Relaxed point defects in CdTeAl4As4 (I-4)

Each is one defect in a periodic cell, named by the atoms that it adds and removes. Nearby atoms may have rearranged, and its site needn't be the most stable one. Unless it was free, the lattice is the bulk crystal's, which may come from another functional.

One Cd vacancy (Al24As24Cd5Te6, net moment 2 μB), relaxed in r2SCAN+rVV10:
59
Lattice="4.6057 4.6057 8.7764 -4.6057 -4.6057 8.7764 9.2114 -9.2114 17.5528" pbc="T T T"
As -1.014 -1.918 4.319
Cd 0 0 5.827
As 1.894 -0.968 7.396
As 3.701 2.922 7.425
Al 2.67 1.037 8.539
Al 0.991 -2.633 8.932
As -0.978 -1.851 10.109
Te 4.588 -0.025 10.215
As 2.715 -3.619 10.335
Al 1.935 -5.57 11.539
Al -1.98 -3.555 11.504
Cd 0 0 11.724
Al 3.608 -1.956 11.875
Al 5.525 1.917 11.856
As 3.618 -6.493 13.046
As 5.594 -2.718 13.046
Te -0.036 -4.571 13.156
As 1.885 -0.981 13.292
Al 6.559 -0.98 14.441
Al 2.555 0.996 14.542
Cd 4.606 -4.606 14.61
Al -0.995 -6.548 14.764
Al 0.908 -2.578 14.86
As 0.973 -7.329 15.963
As 8.239 -1.882 15.963
Te 4.611 0.014 16.071
As 6.519 -5.57 16.158
As 2.692 -3.641 16.158
Al 1.966 -5.609 17.379
Al 7.245 -3.603 17.379
Al 5.612 -7.259 17.651
Al 3.599 -1.952 17.651
As 3.655 -6.52 18.903
As 5.556 -2.692 18.903
Te 9.229 -4.581 18.992
As 7.327 -8.226 19.13
As 1.885 -0.986 19.13
Al 6.586 -10.262 20.28
Al 2.67 -8.247 20.315
Cd 4.606 -4.606 20.449
Al 8.292 -6.522 20.632
Al 10.209 -2.65 20.652
Te 4.641 -9.246 21.932
As 10.225 -7.293 21.872
As 6.495 -5.597 22.003
As 2.717 -3.615 22.003
Al 7.258 -3.625 23.217
Al 11.262 -5.602 23.319
Al 5.6 -7.269 23.54
Al 3.698 -11.239 23.636
Te 9.206 -4.62 24.848
As 7.317 -8.243 24.949
As 5.51 -12.133 24.978
Al 6.542 -10.248 26.091
Cd 4.606 -4.606 26.324
Al 8.221 -6.578 26.485
As 10.189 -7.361 27.662
As 6.497 -5.592 27.888
As 7.326 -8.231 30.845
